Relaxed structures: Fm-3m SrO(100) on R-3 ZnTiO3(0001)

5 cells of SrO(100) on 3 of ZnTiO3(0001), with [001] along [1-210]; the film is strained by +2.3% and −1.5% in the plane and +0.1% along its normal. The learned potential PET-MAD placed the film on the substrate, for up to three pairs of terminations. DFT then relaxed up to 6 Å on each side of the interface, with the rest of the substrate held and the rest of the film rigid, and the same atoms of each slab alone.

The strained slab of Fm-3m SrO(100) alone (35 O and 35 Sr atoms), relaxed in r2SCAN+rVV10:
70
Lattice="5.0694 0 0 -2.5347 13.1707 0 0 0 28.8" pbc="T T F"
Sr 2.729 2.624 6.718
Sr 0.194 5.258 6.718
Sr 2.729 7.892 6.718
Sr 0.194 10.526 6.718
Sr -2.341 13.16 6.718
O 0.194 2.62 6.776
O 2.729 5.254 6.776
O 0.194 7.888 6.775
O 2.729 10.522 6.776
O 0.194 13.157 6.776
O 2.729 2.623 9.232
O 0.194 5.257 9.232
O 2.729 7.892 9.232
O 0.194 10.526 9.232
O -2.34 13.16 9.232
Sr 0.194 2.624 9.258
Sr 2.729 5.258 9.258
Sr 0.194 7.892 9.258
Sr 2.729 10.527 9.258
Sr 0.194 13.161 9.258
O 0.195 2.625 11.824
Sr 2.73 2.625 11.824
Sr 0.195 5.259 11.824
O 2.73 5.259 11.824
O 0.195 7.893 11.824
Sr 2.73 7.893 11.824
Sr 0.195 10.527 11.824
O 2.73 10.527 11.824
Sr -2.34 13.161 11.824
O 0.195 13.161 11.824
Sr 0.195 2.625 14.4
O 2.73 2.625 14.4
O 0.195 5.259 14.4
Sr 2.73 5.259 14.4
Sr 0.195 7.893 14.4
O 2.73 7.893 14.4
O 0.195 10.527 14.4
Sr 2.73 10.527 14.4
O -2.34 13.161 14.4
Sr 0.195 13.161 14.4
O 0.195 2.625 16.976
Sr 2.73 2.625 16.976
Sr 0.195 5.259 16.976
O 2.73 5.259 16.976
O 0.195 7.893 16.976
Sr 2.73 7.893 16.976
Sr 0.195 10.527 16.976
O 2.73 10.527 16.976
Sr -2.34 13.161 16.976
O 0.195 13.161 16.976
Sr 0.195 2.627 19.553
O 2.728 2.622 19.552
O 0.194 5.256 19.552
Sr 2.73 5.261 19.553
Sr 0.195 7.895 19.553
O 2.728 7.89 19.552
O 0.194 10.524 19.552
Sr 2.73 10.529 19.553
O -2.341 13.158 19.552
Sr 0.195 13.163 19.553
O 0.194 2.615 22.029
O 2.728 5.249 22.029
O 0.194 7.883 22.029
O 2.728 10.517 22.029
O 0.194 13.152 22.029
Sr 2.729 2.623 22.098
Sr 0.194 5.257 22.098
Sr 2.729 7.891 22.098
Sr 0.194 10.525 22.098
Sr -2.341 13.16 22.098
